Relaxed structures from a DFT study of Bi at the Σ9 (221)[1-10] symmetric tilt grain boundary in fcc Al

They can include metastable forms and reference structures, such as a clean host or a free molecule. Learned potentials proposed many of the starting structures, and made any amorphous part.

A periodic cell (Al159Bi), relaxed in r2SCAN with the first 24 atoms held:
160
Lattice="5.6493 8.4739 0 -5.6493 8.4739 0 0 0 27.4656" pbc="T T T"
Al -1.412 5.202 0.599
Al 1.412 5.202 0.599
Al -1.412 13.676 0.599
Al 1.412 13.676 0.599
Al -2.824 7.484 1.236
Al 0 7.484 1.236
Al 2.824 7.484 1.236
Al 0 15.958 1.236
Al -4.237 9.915 1.793
Al -1.412 9.915 1.793
Al 1.412 9.915 1.793
Al 4.237 9.915 1.793
Al -2.824 5.678 25.673
Al 0 5.678 25.673
Al 2.824 5.678 25.673
Al 0 14.152 25.673
Al -1.412 3.247 26.23
Al 1.412 3.247 26.23
Al -1.412 11.721 26.23
Al 1.412 11.721 26.23
Al 0 0.965 26.867
Al -2.825 9.439 26.867
Al 0 9.439 26.867
Al 2.825 9.439 26.867
Al -0.004 3.748 2.499
Al -2.826 12.22 2.489
Al 0 12.223 2.501
Al 2.821 12.223 2.505
Al -1.415 6.115 3.24
Al 1.408 6.117 3.236
Al -1.414 14.589 3.235
Al 1.411 14.59 3.237
Al -0.001 0.027 3.831
Al -2.827 8.497 3.833
Al -0.004 8.502 3.832
Al 2.82 8.505 3.833
Al -1.418 2.363 4.517
Al 1.406 2.36 4.498
Al -1.415 10.833 4.496
Al 1.409 10.838 4.515
Al -2.829 4.71 5.194
Al -0.007 4.712 5.191
Al 2.82 4.704 5.162
Al -0.002 13.185 5.189
Al -4.245 7.093 5.847
Al 1.403 7.101 5.838
Al 4.233 7.102 5.835
Al -1.419 7.094 5.852
Al -0.011 0.97 6.499
Al -2.836 9.446 6.492
Al -0.007 9.444 6.504
Al 2.817 9.452 6.508
Al 1.395 3.308 7.149
Al -1.417 11.781 7.148
Al -1.426 3.328 7.195
Al 1.405 11.801 7.195
Al -0.008 5.693 7.848
Al 2.814 5.652 7.76
Al -0.014 14.166 7.848
Al -2.835 5.684 7.851
Al -4.238 8.069 8.496
Al -1.439 8.069 8.502
Al 1.387 8.067 8.498
Al 4.236 8.067 8.494
Al -0.034 1.906 9.161
Al -2.839 10.403 9.153
Al 0.007 10.382 9.16
Al 2.811 10.402 9.205
Al 1.318 4.169 9.776
Al -1.35 12.639 9.769
Al -1.44 4.292 9.881
Al 1.403 12.765 9.881
Al -2.843 6.683 10.479
Al -0.123 6.691 10.483
Al 0.091 15.175 10.478
Bi 2.811 6.435 10.736
Al -4.224 9.118 11.218
Al -1.462 9.115 11.215
Al 1.348 9.161 11.267
Al 4.264 9.162 11.271
Al 0.026 2.994 11.909
Al 2.807 11.436 11.921
Al -2.839 11.534 11.881
Al -0.059 11.467 11.904
Al -1.419 5.33 12.55
Al 1.364 13.801 12.552
Al -2.853 7.591 13.101
Al -0.053 7.651 13.09
Al -0.006 16.114 13.092
Al 1.317 5.348 13.269
Al 2.791 7.777 13.256
Al -1.396 13.822 13.291
Al 1.434 2.977 14.317
Al -1.396 3.226 14.303
Al -1.432 11.443 14.318
Al 1.39 11.695 14.303
Al -0.037 0.902 15.089
Al -2.826 9.297 15.121
Al 0.041 9.373 15.092
Al 2.827 9.502 15.152
Al -4.25 6.938 15.495
Al -1.415 6.937 15.494
Al 1.405 7.021 15.583
Al 4.23 7.028 15.58
Al 2.824 4.659 16.123
Al -2.828 4.663 16.229
Al 0.037 4.665 16.178
Al -0.042 13.138 16.177
Al 1.417 2.318 17.023
Al -1.393 2.357 17.035
Al -1.422 10.793 17.024
Al 1.389 10.831 17.038
Al -2.828 8.379 17.64
Al -0.006 8.404 17.637
Al 0.003 16.878 17.635
Al 2.822 8.422 17.659
Al 1.418 6.062 18.249
Al -1.424 14.535 18.248
Al -1.403 6.062 18.25
Al 1.399 14.537 18.25
Al -2.828 12.22 18.942
Al 0.004 3.752 18.958
Al -0.011 12.226 18.955
Al 2.822 12.228 18.957
Al -4.238 9.84 19.634
Al -1.416 9.84 19.634
Al 1.409 9.848 19.635
Al 4.237 9.849 19.634
Al -2.826 7.481 20.285
Al 0.002 7.485 20.282
Al 2.823 7.486 20.285
Al -0.003 15.959 20.281
Al -1.412 5.151 20.949
Al 1.413 5.151 20.95
Al -1.416 13.627 20.949
Al 1.409 13.625 20.949
Al 0.001 2.806 21.613
Al -2.825 11.279 21.609
Al -0.002 11.28 21.611
Al 2.824 11.28 21.612
Al -4.235 8.904 22.282
Al -1.409 8.905 22.281
Al 1.413 8.903 22.28
Al 4.238 8.904 22.281
Al -2.825 6.567 22.952
Al -0.001 6.567 22.952
Al 2.825 6.566 22.957
Al -0.001 15.039 22.953
Al -1.411 4.236 23.629
Al 1.413 4.237 23.628
Al -1.412 12.71 23.629
Al 1.414 12.711 23.628
Al 0.002 1.862 24.228
Al -2.822 10.336 24.226
Al 0.001 10.336 24.227
Al 2.825 10.337 24.226
Al -4.237 7.975 24.967
Al -1.413 7.975 24.965
Al 1.412 7.976 24.967
Al 4.236 7.977 24.969

A periodic cell (Al160), relaxed in r2SCAN with the first 24 atoms held:
160
Lattice="5.6493 8.4739 0 -5.6493 8.4739 0 0 0 27.4656" pbc="T T T"
Al -1.412 5.202 0.599
Al 1.412 5.202 0.599
Al -1.412 13.676 0.599
Al 1.412 13.676 0.599
Al -2.824 7.484 1.236
Al 0 7.484 1.236
Al 2.824 7.484 1.236
Al 0 15.958 1.236
Al -4.237 9.915 1.793
Al -1.412 9.915 1.793
Al 1.412 9.915 1.793
Al 4.237 9.915 1.793
Al -2.824 5.678 25.673
Al 0 5.678 25.673
Al 2.824 5.678 25.673
Al 0 14.152 25.673
Al -1.412 3.247 26.23
Al 1.412 3.247 26.23
Al -1.412 11.721 26.23
Al 1.412 11.721 26.23
Al 0 0.965 26.867
Al -2.825 9.439 26.867
Al 0 9.439 26.867
Al 2.825 9.439 26.867
Al -0.001 3.746 2.509
Al -2.826 12.22 2.509
Al -0.001 12.22 2.509
Al 2.823 12.22 2.509
Al -1.414 6.109 3.245
Al 1.411 6.109 3.245
Al -1.414 14.583 3.245
Al 1.411 14.583 3.245
Al -0.002 0.018 3.841
Al -2.827 8.492 3.841
Al -0.003 8.491 3.841
Al 2.822 8.492 3.841
Al -1.416 2.346 4.523
Al 1.408 2.346 4.523
Al -1.416 10.82 4.523
Al 1.409 10.82 4.523
Al -2.828 4.694 5.199
Al -0.004 4.694 5.199
Al 2.821 4.694 5.199
Al -0.004 13.168 5.199
Al -4.244 7.075 5.861
Al -1.419 7.075 5.861
Al 1.405 7.075 5.861
Al 4.23 7.075 5.86
Al -0.009 0.949 6.523
Al -2.834 9.423 6.523
Al -0.009 9.423 6.523
Al 2.816 9.423 6.523
Al -1.421 3.299 7.198
Al 1.403 3.299 7.197
Al -1.421 11.773 7.197
Al 1.403 11.773 7.197
Al -2.836 5.648 7.859
Al -0.011 5.648 7.859
Al 2.814 5.648 7.859
Al -0.011 14.122 7.859
Al -4.251 8.028 8.523
Al -1.427 8.028 8.522
Al 1.398 8.028 8.523
Al 4.223 8.028 8.523
Al -0.014 1.902 9.196
Al -2.839 10.376 9.196
Al -0.014 10.376 9.196
Al 2.811 10.376 9.196
Al -1.427 4.233 9.879
Al 1.397 4.233 9.879
Al -1.427 12.707 9.878
Al 1.397 12.707 9.879
Al -2.842 6.61 10.477
Al -0.017 6.61 10.477
Al 2.808 6.61 10.477
Al -0.018 15.084 10.477
Al -4.254 8.977 11.212
Al -1.429 8.976 11.212
Al 1.395 8.977 11.212
Al 4.22 8.977 11.212
Al -0.016 2.813 11.918
Al -2.84 11.286 11.917
Al -0.016 11.286 11.917
Al 2.809 11.287 11.918
Al -1.43 5.234 12.496
Al 1.394 5.235 12.496
Al -1.431 13.708 12.498
Al 1.394 13.709 12.497
Al -2.845 7.511 13.116
Al -0.021 7.511 13.116
Al 2.804 7.512 13.116
Al -0.02 15.986 13.116
Al -1.421 3.256 14.315
Al 1.404 3.256 14.315
Al -1.421 11.731 14.315
Al 1.404 11.73 14.315
Al -0.01 0.975 14.96
Al -2.835 9.448 14.96
Al -0.01 9.448 14.96
Al 2.814 9.448 14.96
Al -4.251 7.016 15.504
Al -1.427 7.016 15.505
Al 1.398 7.016 15.504
Al 4.223 7.017 15.506
Al -2.835 4.713 16.228
Al -0.01 4.713 16.228
Al 2.815 4.714 16.227
Al -0.011 13.188 16.227
Al -1.423 2.351 16.969
Al 1.402 2.351 16.969
Al -1.423 10.825 16.969
Al 1.401 10.825 16.969
Al -2.834 8.445 17.564
Al -0.01 8.445 17.564
Al 2.815 8.445 17.564
Al -0.009 16.919 17.564
Al -1.42 6.112 18.247
Al 1.405 6.112 18.247
Al -1.42 14.586 18.247
Al 1.405 14.586 18.247
Al -0.01 3.771 18.924
Al -2.834 12.245 18.924
Al -0.01 12.245 18.923
Al 2.815 12.245 18.924
Al -4.245 9.871 19.593
Al -1.42 9.871 19.593
Al 1.404 9.871 19.593
Al 4.229 9.871 19.593
Al -2.831 7.521 20.255
Al -0.006 7.521 20.255
Al 2.819 7.522 20.255
Al -0.006 15.995 20.255
Al -1.418 5.173 20.928
Al 1.407 5.173 20.928
Al -1.418 13.647 20.928
Al 1.407 13.647 20.928
Al -0.004 2.824 21.59
Al -2.828 11.298 21.59
Al -0.003 11.298 21.59
Al 2.821 11.298 21.59
Al -4.239 8.925 22.26
Al -1.414 8.925 22.259
Al 1.411 8.925 22.259
Al 4.235 8.925 22.26
Al -2.828 6.583 22.935
Al -0.004 6.583 22.935
Al 2.821 6.583 22.935
Al -0.004 15.057 22.935
Al -1.414 4.249 23.62
Al 1.41 4.249 23.62
Al -1.414 12.723 23.62
Al 1.41 12.723 23.62
Al 0 1.872 24.215
Al -2.825 10.346 24.216
Al 0 10.345 24.215
Al 2.825 10.345 24.216
Al -4.238 7.982 24.954
Al -1.413 7.982 24.954
Al 1.411 7.982 24.954
Al 4.236 7.982 24.954

A slab (Al160Bi), relaxed in r2SCAN with the first 24 atoms held:
161
Lattice="5.6493 8.4739 0 -5.6493 8.4739 0 0 0 38.99" pbc="T T F"
Al -2.827 5.669 17.709
Al -0.002 5.669 17.709
Al 2.822 5.669 17.709
Al -0.002 14.143 17.709
Al -1.415 3.232 18.261
Al 1.41 3.232 18.261
Al -1.415 11.706 18.261
Al 1.41 11.706 18.261
Al -0.002 0.945 18.905
Al -2.827 9.419 18.905
Al -0.002 9.419 18.905
Al 2.822 9.419 18.905
Al -1.415 5.182 20.089
Al 1.41 5.182 20.089
Al -1.415 13.656 20.089
Al 1.41 13.656 20.089
Al -2.827 7.469 20.733
Al -0.002 7.469 20.733
Al 2.822 7.469 20.733
Al -0.002 15.943 20.733
Al -4.239 9.906 21.285
Al -1.415 9.906 21.285
Al 1.41 9.906 21.285
Al 4.234 9.906 21.285
Al -1.433 3.167 6.329
Al 1.391 3.168 6.328
Al -1.435 11.642 6.33
Al 1.39 11.641 6.329
Al -0.022 0.867 6.955
Al -2.847 9.341 6.955
Al -0.024 9.341 6.955
Al 2.802 9.34 6.955
Al -4.255 7.048 7.578
Al -1.431 7.048 7.579
Al 1.394 7.049 7.582
Al 4.219 7.048 7.58
Al -2.841 4.737 8.173
Al -0.017 4.738 8.174
Al 2.808 4.738 8.172
Al -0.017 13.21 8.175
Al -1.431 2.359 8.957
Al 1.393 2.361 8.957
Al -1.432 10.832 8.958
Al 1.393 10.832 8.958
Al -2.84 8.477 9.611
Al -0.015 8.478 9.612
Al 2.811 8.477 9.613
Al 5.636 8.476 9.611
Al -1.425 6.116 10.248
Al 1.401 6.116 10.249
Al -1.424 14.59 10.246
Al 1.401 14.591 10.246
Al -0.013 3.776 10.91
Al -2.838 12.25 10.91
Al -0.013 12.249 10.91
Al 2.813 12.249 10.91
Al -4.252 9.883 11.626
Al -1.428 9.884 11.627
Al 1.397 9.886 11.627
Al 4.223 9.883 11.627
Al -2.835 7.516 12.273
Al -0.01 7.517 12.273
Al 2.816 7.518 12.274
Al -0.01 15.991 12.273
Al -1.421 5.166 12.945
Al 1.403 5.167 12.945
Al -1.421 13.641 12.945
Al 1.403 13.639 12.943
Al -0.005 2.832 13.628
Al -2.829 11.307 13.626
Al -0.005 11.307 13.628
Al 2.82 11.307 13.629
Al -4.241 8.923 14.278
Al -1.417 8.925 14.279
Al 1.409 8.924 14.278
Al 4.234 8.924 14.281
Al -2.828 6.584 14.953
Al -0.005 6.584 14.956
Al 2.82 6.584 14.956
Al -0.004 15.058 14.953
Al 1.408 4.249 15.65
Al -1.416 12.723 15.649
Al 1.408 12.723 15.649
Al -1.418 4.25 15.65
Al -0.004 1.865 16.248
Al -2.829 10.338 16.247
Al -0.004 10.339 16.247
Al 2.82 10.34 16.248
Al -4.239 7.971 16.984
Al -1.415 7.971 16.982
Al 1.41 7.971 16.985
Al 4.235 7.97 16.983
Al -0.006 3.731 22.012
Al -2.823 12.204 22.011
Al 0 12.21 22.009
Al 2.823 12.21 22.011
Al 1.409 6.101 22.749
Al 1.41 14.576 22.749
Al -1.414 6.104 22.752
Al -1.417 14.577 22.754
Al -0.005 0.01 23.348
Al -2.826 8.485 23.347
Al 0 8.487 23.342
Al 2.819 8.487 23.342
Al -1.42 2.344 24.037
Al 1.41 2.344 24.032
Al -1.411 10.817 24.036
Al 1.41 10.823 24.043
Al -2.827 4.688 24.724
Al -0.001 4.687 24.713
Al 2.823 4.686 24.712
Al -0.002 13.161 24.72
Al -4.237 7.069 25.37
Al -1.414 7.069 25.374
Al 1.41 7.07 25.372
Al 4.235 7.07 25.373
Al -0.01 0.937 26.044
Al -2.826 9.41 26.044
Al -0.009 9.406 26.051
Al 2.82 9.406 26.051
Al -1.415 3.276 26.716
Al 1.406 3.276 26.715
Al -1.424 11.753 26.716
Al 1.405 11.762 26.727
Al -2.832 5.644 27.382
Al -0.006 5.643 27.367
Al 2.814 5.642 27.366
Al -0.013 14.117 27.38
Al -4.245 8.001 28.055
Al -1.424 8.014 28.081
Al 1.403 8.003 28.072
Al 4.231 8.014 28.08
Al -0.002 10.364 28.738
Al 2.809 10.364 28.736
Al -0.002 1.884 28.761
Al -2.84 10.356 28.76
Al -1.423 4.231 29.375
Al 1.403 4.206 29.402
Al -1.42 12.707 29.381
Al 1.402 12.746 29.415
Al -0.004 6.575 30.022
Al 2.803 6.574 30.026
Al -2.833 6.611 30.061
Al -0.019 15.086 30.067
Al -4.246 8.927 30.756
Al -1.377 8.971 30.771
Al 1.4 8.985 30.792
Al 4.183 8.968 30.771
Al 0.004 11.312 31.427
Al 2.793 11.313 31.426
Al -0.05 2.788 31.46
Al -2.798 11.261 31.462
Al -1.408 5.093 32.047
Al 1.398 5.082 32.027
Al -1.447 13.57 32.048
Al 1.398 13.668 32.095
Al 0.023 7.403 32.636
Al 2.773 7.406 32.638
Al -2.713 7.428 32.706
Al -0.138 15.903 32.707
Bi -4.244 9.63 33.66

A slab (Al159Bi), relaxed in r2SCAN with the first 24 atoms held:
160
Lattice="5.6493 8.4739 0 -5.6493 8.4739 0 0 0 38.99" pbc="T T F"
Al -2.827 5.669 17.709
Al -0.002 5.669 17.709
Al 2.822 5.669 17.709
Al -0.002 14.143 17.709
Al -1.415 3.232 18.261
Al 1.41 3.232 18.261
Al -1.415 11.706 18.261
Al 1.41 11.706 18.261
Al -0.002 0.945 18.905
Al -2.827 9.419 18.905
Al -0.002 9.419 18.905
Al 2.822 9.419 18.905
Al -1.415 5.182 20.089
Al 1.41 5.182 20.089
Al -1.415 13.656 20.089
Al 1.41 13.656 20.089
Al -2.827 7.469 20.733
Al -0.002 7.469 20.733
Al 2.822 7.469 20.733
Al -0.002 15.943 20.733
Al -4.239 9.906 21.285
Al -1.415 9.906 21.285
Al 1.41 9.906 21.285
Al 4.234 9.906 21.285
Bi -0.006 13.876 5.338
Al -1.542 11.669 6.293
Al 1.52 11.669 6.294
Al -1.39 3.169 6.357
Al 1.365 3.171 6.356
Al -0.012 9.433 6.898
Al -0.013 0.847 6.966
Al -2.856 9.336 6.951
Al 2.829 9.333 6.951
Al -4.207 7.026 7.532
Al 4.188 7.025 7.533
Al -1.406 7.075 7.567
Al 1.382 7.077 7.568
Al -2.788 4.733 8.225
Al -0.011 4.748 8.203
Al 2.772 4.732 8.225
Al -0.007 13.164 8.243
Al -1.429 10.847 8.931
Al 1.407 10.847 8.935
Al -1.415 2.34 8.972
Al 1.393 2.338 8.969
Al -2.83 8.47 9.616
Al -0.009 8.508 9.581
Al 2.816 8.469 9.62
Al -0.008 16.916 9.59
Al -1.413 14.595 10.233
Al 1.399 14.593 10.233
Al -1.413 6.126 10.257
Al 1.399 6.127 10.259
Al -0.007 3.766 10.922
Al -0.006 12.237 10.941
Al 2.815 12.25 10.914
Al -2.828 12.25 10.916
Al -4.245 9.879 11.628
Al -1.424 9.88 11.615
Al 1.407 9.881 11.614
Al 4.233 9.88 11.627
Al -2.835 7.517 12.28
Al -0.006 7.525 12.268
Al 2.823 7.513 12.279
Al -0.005 15.986 12.278
Al -1.42 5.169 12.943
Al 1.41 5.169 12.943
Al -1.421 13.648 12.952
Al 1.413 13.647 12.951
Al 0 2.832 13.622
Al -2.825 11.306 13.623
Al 0.001 11.305 13.626
Al 2.824 11.306 13.621
Al -4.238 8.923 14.282
Al -1.412 8.924 14.275
Al 1.412 8.925 14.271
Al 4.237 8.924 14.281
Al -2.822 6.579 14.959
Al 0 6.585 14.951
Al 2.819 6.581 14.957
Al -0.001 15.055 14.961
Al -1.415 12.72 15.648
Al 1.412 12.72 15.648
Al -1.412 4.248 15.653
Al 1.408 4.248 15.653
Al -0.003 1.864 16.246
Al -2.828 10.34 16.241
Al -0.001 10.339 16.246
Al 2.824 10.341 16.241
Al -4.236 7.967 16.982
Al -1.411 7.972 16.984
Al 1.411 7.973 16.982
Al 4.233 7.967 16.98
Al -0.002 3.735 22.008
Al -2.828 12.206 22.008
Al -0.003 12.209 22.006
Al 2.822 12.209 22.011
Al -1.419 6.101 22.745
Al -1.419 14.572 22.747
Al 1.404 14.574 22.75
Al 1.409 6.102 22.751
Al -0.004 0.01 23.348
Al -2.831 8.485 23.346
Al -0.004 8.486 23.343
Al 2.817 8.486 23.346
Al -1.416 2.343 24.041
Al 1.409 2.346 24.034
Al -1.416 10.82 24.045
Al 1.409 10.819 24.034
Al -2.829 4.685 24.712
Al -0.005 4.685 24.713
Al 2.824 4.684 24.718
Al -0.005 13.157 24.718
Al -4.242 7.071 25.369
Al -1.421 7.07 25.36
Al 1.405 7.071 25.372
Al 4.228 7.069 25.364
Al -2.829 9.406 26.048
Al -0.005 0.923 26.055
Al -0.012 9.405 26.052
Al 2.809 9.397 26.057
Al -1.422 3.275 26.712
Al 1.406 3.274 26.714
Al 1.4 11.748 26.713
Al -1.421 11.758 26.743
Al -2.84 5.648 27.362
Al -0.011 5.649 27.36
Al 2.812 5.641 27.357
Al -0.011 14.118 27.359
Al -4.253 8.009 28.105
Al -1.423 8.007 28.075
Al 1.407 8.01 28.11
Al 4.23 8.01 28.073
Al -0.011 1.877 28.736
Al -2.837 10.348 28.745
Al -0.003 10.351 28.747
Al 2.816 10.35 28.738
Al -1.424 4.24 29.356
Al 1.404 4.235 29.36
Al -1.421 12.721 29.409
Al 1.401 12.707 29.362
Al -2.842 6.59 30.029
Al -0.017 6.59 30.03
Al 2.824 6.564 30.039
Al -0.033 15.038 30.04
Al -1.426 8.947 30.788
Al 4.225 8.967 30.793
Al -4.253 8.976 30.856
Al 1.406 8.974 30.853
Al -0.02 2.82 31.387
Al -2.819 11.307 31.397
Al -0.025 11.306 31.39
Al 2.815 11.296 31.39
Al -1.425 5.106 32.005
Al 1.408 5.114 32
Al 1.391 13.59 31.998
Al 2.823 7.347 32.63
Al -0.026 15.827 32.63
Al -2.826 7.418 32.663
Al -0.028 7.418 32.664

A slab (Al160Bi), relaxed in r2SCAN with the first 24 atoms held:
161
Lattice="5.6493 8.4739 0 -5.6493 8.4739 0 0 0 38.99" pbc="T T F"
Al -2.827 5.669 17.709
Al -0.002 5.669 17.709
Al 2.822 5.669 17.709
Al -0.002 14.143 17.709
Al -1.415 3.232 18.261
Al 1.41 3.232 18.261
Al -1.415 11.706 18.261
Al 1.41 11.706 18.261
Al -0.002 0.945 18.905
Al -2.827 9.419 18.905
Al -0.002 9.419 18.905
Al 2.822 9.419 18.905
Al -1.415 5.182 20.089
Al 1.41 5.182 20.089
Al -1.415 13.656 20.089
Al 1.41 13.656 20.089
Al -2.827 7.469 20.733
Al -0.002 7.469 20.733
Al 2.822 7.469 20.733
Al -0.002 15.943 20.733
Al -4.239 9.906 21.285
Al -1.415 9.906 21.285
Al 1.41 9.906 21.285
Al 4.234 9.906 21.285
Al -1.429 3.16 6.327
Al 1.395 3.16 6.326
Al -1.43 11.634 6.329
Al 1.395 11.635 6.33
Al -0.017 0.858 6.948
Al -2.844 9.333 6.95
Al -0.019 9.333 6.951
Al 2.808 9.333 6.95
Al -4.251 7.042 7.576
Al -1.427 7.042 7.576
Al 1.397 7.042 7.578
Al 4.222 7.042 7.577
Al -2.837 4.731 8.172
Al -0.013 4.731 8.173
Al 2.811 4.732 8.173
Al -0.013 13.206 8.174
Al -1.427 2.352 8.954
Al 1.397 2.352 8.954
Al -1.429 10.826 8.955
Al 1.397 10.826 8.956
Al -2.835 8.472 9.609
Al -0.011 8.471 9.609
Al 2.814 8.472 9.609
Al 5.639 8.473 9.608
Al -1.42 6.111 10.246
Al 1.403 6.112 10.246
Al -1.421 14.586 10.246
Al 1.404 14.586 10.245
Al -0.01 3.771 10.909
Al -2.835 12.244 10.908
Al -0.009 12.243 10.908
Al 2.816 12.244 10.907
Al -4.249 9.881 11.625
Al -1.424 9.881 11.626
Al 1.401 9.881 11.627
Al 4.226 9.881 11.625
Al -2.832 7.513 12.272
Al -0.007 7.513 12.271
Al 2.817 7.514 12.271
Al -0.007 15.988 12.271
Al -1.419 5.163 12.943
Al 1.405 5.163 12.944
Al -1.419 13.636 12.942
Al 1.405 13.635 12.941
Al -0.003 2.831 13.628
Al -2.827 11.304 13.627
Al -0.002 11.303 13.627
Al 2.823 11.304 13.627
Al -4.238 8.922 14.276
Al -1.413 8.922 14.278
Al 1.411 8.921 14.278
Al 4.237 8.921 14.277
Al -2.827 6.582 14.953
Al -0.003 6.582 14.954
Al 2.821 6.583 14.953
Al -0.002 15.056 14.95
Al -1.415 4.247 15.65
Al 1.409 4.247 15.65
Al -1.416 12.722 15.649
Al 1.409 12.721 15.649
Al -0.003 1.864 16.247
Al -2.827 10.338 16.246
Al -0.002 10.338 16.245
Al 2.821 10.337 16.246
Al -4.237 7.97 16.983
Al -1.412 7.971 16.985
Al 1.411 7.97 16.986
Al 4.236 7.97 16.984
Al -0.003 3.733 22.017
Al -2.829 12.208 22.005
Al -0.003 12.208 22.002
Al 2.821 12.207 22.006
Al -1.417 6.102 22.747
Al 1.406 6.102 22.746
Al -1.418 14.576 22.747
Al 1.408 14.576 22.746
Al -0.004 0.015 23.338
Al -2.829 8.488 23.347
Al -0.004 8.485 23.345
Al 2.819 8.486 23.348
Al 1.41 2.349 24.043
Al -1.419 2.35 24.044
Al -1.417 10.821 24.037
Al 1.407 10.822 24.039
Al -2.83 4.691 24.712
Al -0.005 4.692 24.723
Al 2.818 4.69 24.711
Al -0.005 13.165 24.708
Al -4.239 7.068 25.366
Al -1.414 7.066 25.372
Al 1.401 7.065 25.369
Al 4.229 7.07 25.364
Al -0.007 0.935 26.042
Al -0.01 9.404 26.044
Al -2.833 9.402 26.051
Al 2.814 9.405 26.052
Al -1.42 3.291 26.724
Al 1.402 3.292 26.723
Al -1.425 11.76 26.708
Al 1.404 11.758 26.708
Al -2.827 5.642 27.368
Al -0.012 5.635 27.409
Al 2.8 5.642 27.364
Al -0.014 14.126 27.357
Al -4.245 8.006 28.071
Al -1.414 8.002 28.082
Al 1.393 8.001 28.08
Al 4.223 8.006 28.069
Al -0.01 1.883 28.715
Al -2.825 10.358 28.72
Al -0.009 10.357 28.715
Al 2.808 10.358 28.716
Al -1.419 12.727 29.357
Al 1.397 12.728 29.357
Al -1.42 4.231 29.454
Al 1.397 4.227 29.454
Al -2.844 6.605 30.023
Al 2.813 6.606 30.023
Al -0.015 15.081 30.02
Al -0.016 6.566 30.11
Al -4.237 8.968 30.765
Al -1.416 8.993 30.783
Al 1.392 8.995 30.778
Al 4.214 8.968 30.765
Al -0.011 2.732 31.445
Al -2.8 11.292 31.378
Al -0.011 11.306 31.379
Al 2.778 11.293 31.375
Al -1.398 13.605 32.02
Al 1.372 13.603 32.022
Al -1.525 5.158 32.132
Al 1.5 5.16 32.121
Al -2.86 7.486 32.648
Al 2.833 7.486 32.648
Al -0.013 15.931 32.644
Al -0.015 7.509 32.656
Bi 0 3.794 34.005
